Relaxed structures from a DFT study of CHC(O)O adsorbed on Ru(10-15)

They can include metastable forms and reference structures, such as a clean host or a free molecule. Learned potentials proposed many of the starting structures, and made any amorphous part.

A slab (C2HO2Ru80), relaxed in rev-vdW-DF2 with the first 40 atoms held:
85
Lattice="12.5651 0 0 -1.1695 10.7792 0 0 0 22.5" pbc="T T F"
Ru 6.883 0.747 6
Ru 6.591 3.442 6
Ru 6.299 6.136 6
Ru 6.006 8.831 6
Ru 0.308 0.034 6.134
Ru 0.016 2.728 6.134
Ru -0.276 5.423 6.134
Ru -0.569 8.118 6.134
Ru 4.544 1.856 6.804
Ru 4.252 4.551 6.804
Ru 3.96 7.246 6.804
Ru 3.667 9.941 6.804
Ru 10.535 1.143 6.937
Ru 10.242 3.838 6.937
Ru 9.95 6.533 6.937
Ru 9.657 9.227 6.937
Ru 2.498 0.271 7.607
Ru 2.205 2.966 7.607
Ru 1.913 5.661 7.607
Ru 1.621 8.355 7.607
Ru 8.196 2.252 7.741
Ru 7.903 4.947 7.741
Ru 7.611 7.642 7.741
Ru 7.318 10.337 7.741
Ru 0.159 1.381 8.411
Ru -0.134 4.075 8.411
Ru -0.426 6.77 8.411
Ru -0.718 9.465 8.411
Ru 6.149 0.667 8.544
Ru 5.857 3.362 8.544
Ru 5.564 6.057 8.544
Ru 5.272 8.752 8.544
Ru 10.385 2.49 9.214
Ru 10.092 5.185 9.214
Ru 9.8 7.88 9.214
Ru 9.508 10.574 9.214
Ru 3.81 1.777 9.348
Ru 3.518 4.471 9.348
Ru 3.225 7.166 9.348
Ru 2.933 9.861 9.348
Ru 8.346 0.904 10.006
Ru 8.059 3.599 10.019
Ru 7.772 6.299 10.036
Ru 7.478 8.982 10.023
Ru 1.768 0.191 10.113
Ru 1.477 2.888 10.111
Ru 1.175 5.58 10.11
Ru 0.887 8.278 10.116
Ru 5.998 2.013 10.799
Ru 5.702 4.713 10.803
Ru 5.409 7.407 10.796
Ru 5.123 10.101 10.797
Ru 11.967 1.297 10.936
Ru 11.683 3.99 10.941
Ru 11.393 6.694 10.934
Ru 11.102 9.387 10.942
Ru 3.925 0.427 11.628
Ru 3.638 3.115 11.641
Ru 3.328 5.812 11.64
Ru 3.048 8.51 11.646
Ru 9.626 2.386 11.731
Ru 8.747 10.509 11.733
Ru 9.311 5.064 11.768
Ru 9.015 7.82 11.826
Ru 1.571 1.541 12.321
Ru 1.282 4.231 12.333
Ru 1.004 6.909 12.34
Ru 0.734 9.639 12.334
Ru 7.553 0.817 12.47
Ru 7.224 3.47 12.47
Ru 6.923 6.204 12.503
Ru 6.638 8.937 12.474
Ru 11.906 2.628 13.088
Ru 11.639 5.366 13.086
Ru 11.329 8.053 13.07
Ru 11.038 10.761 13.088
Ru 5.3 1.929 13.231
Ru 4.969 4.599 13.239
Ru 4.675 7.347 13.236
Ru 4.419 10.028 13.228
O 9.686 5.305 13.903
C 9.503 7.732 13.934
C 8.935 6.408 14.11
O 7.717 6.215 14.484
H 9.02 8.497 14.559

A slab (C2HO2Ru80), relaxed in rev-vdW-DF2 with the first 40 atoms held:
85
Lattice="12.5651 0 0 -1.1695 10.7792 0 0 0 22.5" pbc="T T F"
Ru 6.883 0.747 6
Ru 6.591 3.442 6
Ru 6.299 6.136 6
Ru 6.006 8.831 6
Ru 0.308 0.034 6.134
Ru 0.016 2.728 6.134
Ru -0.276 5.423 6.134
Ru -0.569 8.118 6.134
Ru 4.544 1.856 6.804
Ru 4.252 4.551 6.804
Ru 3.96 7.246 6.804
Ru 3.667 9.941 6.804
Ru 10.535 1.143 6.937
Ru 10.242 3.838 6.937
Ru 9.95 6.533 6.937
Ru 9.657 9.227 6.937
Ru 2.498 0.271 7.607
Ru 2.205 2.966 7.607
Ru 1.913 5.661 7.607
Ru 1.621 8.355 7.607
Ru 8.196 2.252 7.741
Ru 7.903 4.947 7.741
Ru 7.611 7.642 7.741
Ru 7.318 10.337 7.741
Ru 0.159 1.381 8.411
Ru -0.134 4.075 8.411
Ru -0.426 6.77 8.411
Ru -0.718 9.465 8.411
Ru 6.149 0.667 8.544
Ru 5.857 3.362 8.544
Ru 5.564 6.057 8.544
Ru 5.272 8.752 8.544
Ru 10.385 2.49 9.214
Ru 10.092 5.185 9.214
Ru 9.8 7.88 9.214
Ru 9.508 10.574 9.214
Ru 3.81 1.777 9.348
Ru 3.518 4.471 9.348
Ru 3.225 7.166 9.348
Ru 2.933 9.861 9.348
Ru 8.34 0.909 10.022
Ru 8.067 3.598 10.029
Ru 7.76 6.294 10.006
Ru 7.478 8.996 10.02
Ru 1.765 0.191 10.108
Ru 1.472 2.885 10.106
Ru 1.186 5.578 10.111
Ru 0.89 8.279 10.112
Ru 5.971 2.026 10.766
Ru 5.713 4.714 10.795
Ru 5.418 7.396 10.808
Ru 5.12 10.106 10.797
Ru 11.987 1.286 10.942
Ru 11.684 3.998 10.944
Ru 11.386 6.689 10.935
Ru 11.092 9.394 10.961
Ru 3.923 0.429 11.637
Ru 3.352 5.832 11.633
Ru 3.056 8.498 11.63
Ru 3.633 3.124 11.65
Ru 9.335 5.12 11.737
Ru 9.057 7.776 11.725
Ru 9.597 2.42 11.786
Ru 8.725 10.473 11.796
Ru 1.597 1.539 12.327
Ru 1.3 4.227 12.325
Ru 1 6.922 12.317
Ru 0.711 9.623 12.33
Ru 7.51 0.774 12.534
Ru 7.233 3.524 12.467
Ru 6.97 6.194 12.473
Ru 6.659 8.892 12.482
Ru 11.956 2.676 13.085
Ru 11.621 5.376 13.084
Ru 11.33 8.01 13.094
Ru 11.116 10.741 13.139
Ru 5.309 1.932 13.224
Ru 5.014 4.634 13.229
Ru 4.724 7.321 13.239
Ru 4.371 10.007 13.235
C 7.754 10.724 13.767
O 10.099 2.043 13.888
C 10.083 0.714 14.133
H 7.644 9.828 14.419
O 11.1 0.211 14.784

A slab (C2HO2Ru80), relaxed in rev-vdW-DF2 with the first 40 atoms held:
85
Lattice="12.5651 0 0 -1.1695 10.7792 0 0 0 22.5" pbc="T T F"
Ru 6.883 0.747 6
Ru 6.591 3.442 6
Ru 6.299 6.136 6
Ru 6.006 8.831 6
Ru 0.308 0.034 6.134
Ru 0.016 2.728 6.134
Ru -0.276 5.423 6.134
Ru -0.569 8.118 6.134
Ru 4.544 1.856 6.804
Ru 4.252 4.551 6.804
Ru 3.96 7.246 6.804
Ru 3.667 9.941 6.804
Ru 10.535 1.143 6.937
Ru 10.242 3.838 6.937
Ru 9.95 6.533 6.937
Ru 9.657 9.227 6.937
Ru 2.498 0.271 7.607
Ru 2.205 2.966 7.607
Ru 1.913 5.661 7.607
Ru 1.621 8.355 7.607
Ru 8.196 2.252 7.741
Ru 7.903 4.947 7.741
Ru 7.611 7.642 7.741
Ru 7.318 10.337 7.741
Ru 0.159 1.381 8.411
Ru -0.134 4.075 8.411
Ru -0.426 6.77 8.411
Ru -0.718 9.465 8.411
Ru 6.149 0.667 8.544
Ru 5.857 3.362 8.544
Ru 5.564 6.057 8.544
Ru 5.272 8.752 8.544
Ru 10.385 2.49 9.214
Ru 10.092 5.185 9.214
Ru 9.8 7.88 9.214
Ru 9.508 10.574 9.214
Ru 3.81 1.777 9.348
Ru 3.518 4.471 9.348
Ru 3.225 7.166 9.348
Ru 2.933 9.861 9.348
Ru 8.337 0.897 10.001
Ru 8.05 3.611 10.023
Ru 7.771 6.289 10.024
Ru 7.47 8.987 10.008
Ru 1.77 0.197 10.116
Ru 1.468 2.887 10.114
Ru 1.181 5.581 10.122
Ru 0.889 8.276 10.112
Ru 5.998 2.02 10.81
Ru 5.709 4.706 10.803
Ru 5.416 7.405 10.8
Ru 5.126 10.098 10.801
Ru 11.687 3.984 10.947
Ru 11.391 6.695 10.943
Ru 11.092 9.383 10.935
Ru 11.978 1.311 10.952
Ru 3.932 0.423 11.642
Ru 3.624 3.116 11.644
Ru 3.048 8.511 11.636
Ru 9.647 2.385 11.664
Ru 3.344 5.811 11.652
Ru 9.043 7.818 11.738
Ru 8.747 10.489 11.728
Ru 9.302 5.105 11.811
Ru 1.561 1.539 12.339
Ru 1.292 4.211 12.342
Ru 1.027 6.948 12.332
Ru 0.698 9.623 12.322
Ru 7.533 0.791 12.468
Ru 7.263 3.486 12.522
Ru 6.942 6.236 12.476
Ru 6.679 8.894 12.472
Ru 11.875 2.663 13.14
Ru 11.598 5.368 13.069
Ru 11.33 8.068 13.086
Ru 11.01 10.705 13.093
Ru 5.271 1.911 13.241
Ru 4.99 4.643 13.235
Ru 4.716 7.331 13.232
Ru 4.433 10.018 13.231
C 9.747 5.012 13.881
C 9.466 3.629 14.323
O 8.249 3.223 14.425
H 9.245 5.769 14.507
O 10.45 2.822 14.61

A slab (C2HO2Ru80), relaxed in rev-vdW-DF2 with the first 40 atoms held:
85
Lattice="12.5651 0 0 -1.1695 10.7792 0 0 0 22.5" pbc="T T F"
Ru 6.883 0.747 6
Ru 6.591 3.442 6
Ru 6.299 6.136 6
Ru 6.006 8.831 6
Ru 0.308 0.034 6.134
Ru 0.016 2.728 6.134
Ru -0.276 5.423 6.134
Ru -0.569 8.118 6.134
Ru 4.544 1.856 6.804
Ru 4.252 4.551 6.804
Ru 3.96 7.246 6.804
Ru 3.667 9.941 6.804
Ru 10.535 1.143 6.937
Ru 10.242 3.838 6.937
Ru 9.95 6.533 6.937
Ru 9.657 9.227 6.937
Ru 2.498 0.271 7.607
Ru 2.205 2.966 7.607
Ru 1.913 5.661 7.607
Ru 1.621 8.355 7.607
Ru 8.196 2.252 7.741
Ru 7.903 4.947 7.741
Ru 7.611 7.642 7.741
Ru 7.318 10.337 7.741
Ru 0.159 1.381 8.411
Ru -0.134 4.075 8.411
Ru -0.426 6.77 8.411
Ru -0.718 9.465 8.411
Ru 6.149 0.667 8.544
Ru 5.857 3.362 8.544
Ru 5.564 6.057 8.544
Ru 5.272 8.752 8.544
Ru 10.385 2.49 9.214
Ru 10.092 5.185 9.214
Ru 9.8 7.88 9.214
Ru 9.508 10.574 9.214
Ru 3.81 1.777 9.348
Ru 3.518 4.471 9.348
Ru 3.225 7.166 9.348
Ru 2.933 9.861 9.348
Ru 8.348 0.912 10.011
Ru 8.05 3.6 9.99
Ru 7.765 6.29 10.011
Ru 7.473 8.991 10.007
Ru 1.769 0.19 10.113
Ru 1.472 2.892 10.113
Ru 1.182 5.576 10.113
Ru 0.89 8.276 10.112
Ru 5.996 2.016 10.805
Ru 5.703 4.71 10.805
Ru 5.413 7.41 10.794
Ru 5.122 10.093 10.796
Ru 11.712 3.998 10.948
Ru 11.39 6.68 10.95
Ru 11.09 9.383 10.935
Ru 11.972 1.308 10.951
Ru 3.937 0.425 11.643
Ru 3.632 3.117 11.637
Ru 3.348 5.818 11.646
Ru 3.055 8.516 11.635
Ru 9.043 7.792 11.735
Ru 8.749 10.498 11.735
Ru 9.646 2.377 11.777
Ru 9.347 5.138 11.774
Ru 1.587 1.531 12.328
Ru 1.301 4.232 12.34
Ru 1.005 6.925 12.326
Ru 0.702 9.62 12.319
Ru 7.53 0.786 12.473
Ru 7.238 3.514 12.517
Ru 6.936 6.242 12.473
Ru 6.681 8.906 12.469
Ru 11.955 2.62 13.132
Ru 11.653 5.395 13.131
Ru 11.314 8.075 13.09
Ru 11.026 10.707 13.09
Ru 5.296 1.925 13.236
Ru 5 4.646 13.235
Ru 4.726 7.332 13.232
Ru 4.438 10.023 13.235
C 9.222 3.729 13.333
H 8.236 3.631 14.041
C 10.323 3.848 14.356
O 10.876 2.757 14.842
O 10.629 5.03 14.845

A slab (C2HO2Ru80), relaxed in rev-vdW-DF2 with the first 40 atoms held:
85
Lattice="12.5651 0 0 -1.1695 10.7792 0 0 0 22.5" pbc="T T F"
Ru 6.883 0.747 6
Ru 6.591 3.442 6
Ru 6.299 6.136 6
Ru 6.006 8.831 6
Ru 0.308 0.034 6.134
Ru 0.016 2.728 6.134
Ru -0.276 5.423 6.134
Ru -0.569 8.118 6.134
Ru 4.544 1.856 6.804
Ru 4.252 4.551 6.804
Ru 3.96 7.246 6.804
Ru 3.667 9.941 6.804
Ru 10.535 1.143 6.937
Ru 10.242 3.838 6.937
Ru 9.95 6.533 6.937
Ru 9.657 9.227 6.937
Ru 2.498 0.271 7.607
Ru 2.205 2.966 7.607
Ru 1.913 5.661 7.607
Ru 1.621 8.355 7.607
Ru 8.196 2.252 7.741
Ru 7.903 4.947 7.741
Ru 7.611 7.642 7.741
Ru 7.318 10.337 7.741
Ru 0.159 1.381 8.411
Ru -0.134 4.075 8.411
Ru -0.426 6.77 8.411
Ru -0.718 9.465 8.411
Ru 6.149 0.667 8.544
Ru 5.857 3.362 8.544
Ru 5.564 6.057 8.544
Ru 5.272 8.752 8.544
Ru 10.385 2.49 9.214
Ru 10.092 5.185 9.214
Ru 9.8 7.88 9.214
Ru 9.508 10.574 9.214
Ru 3.81 1.777 9.348
Ru 3.518 4.471 9.348
Ru 3.225 7.166 9.348
Ru 2.933 9.861 9.348
Ru 8.345 0.907 10.006
Ru 8.064 3.605 10.025
Ru 7.777 6.299 10.036
Ru 7.478 8.985 10.022
Ru 1.766 0.19 10.116
Ru 1.475 2.888 10.113
Ru 1.175 5.582 10.114
Ru 0.885 8.275 10.118
Ru 5.995 2.017 10.801
Ru 5.704 4.712 10.798
Ru 5.413 7.404 10.794
Ru 5.121 10.097 10.8
Ru 11.966 1.295 10.937
Ru 11.682 3.986 10.938
Ru 11.394 6.694 10.934
Ru 11.095 9.384 10.945
Ru 3.927 0.427 11.633
Ru 3.638 3.112 11.637
Ru 3.327 5.814 11.646
Ru 3.043 8.515 11.643
Ru 9.627 2.386 11.73
Ru 8.746 10.51 11.732
Ru 9.296 5.081 11.81
Ru 9.002 7.803 11.828
Ru 1.571 1.538 12.324
Ru 1.288 4.23 12.334
Ru 1.001 6.914 12.342
Ru 0.725 9.633 12.333
Ru 7.545 0.819 12.469
Ru 7.23 3.492 12.475
Ru 6.917 6.211 12.478
Ru 6.646 8.922 12.478
Ru 11.907 2.627 13.087
Ru 11.635 5.354 13.071
Ru 11.289 8.048 13.072
Ru 11.031 10.754 13.088
Ru 5.304 1.934 13.237
Ru 4.998 4.625 13.232
Ru 4.703 7.333 13.23
Ru 4.423 10.03 13.234
O 9.755 5.239 13.906
C 9.417 7.665 13.904
H 9.012 8.47 14.536
C 9.298 6.371 14.612
O 8.871 6.212 15.735
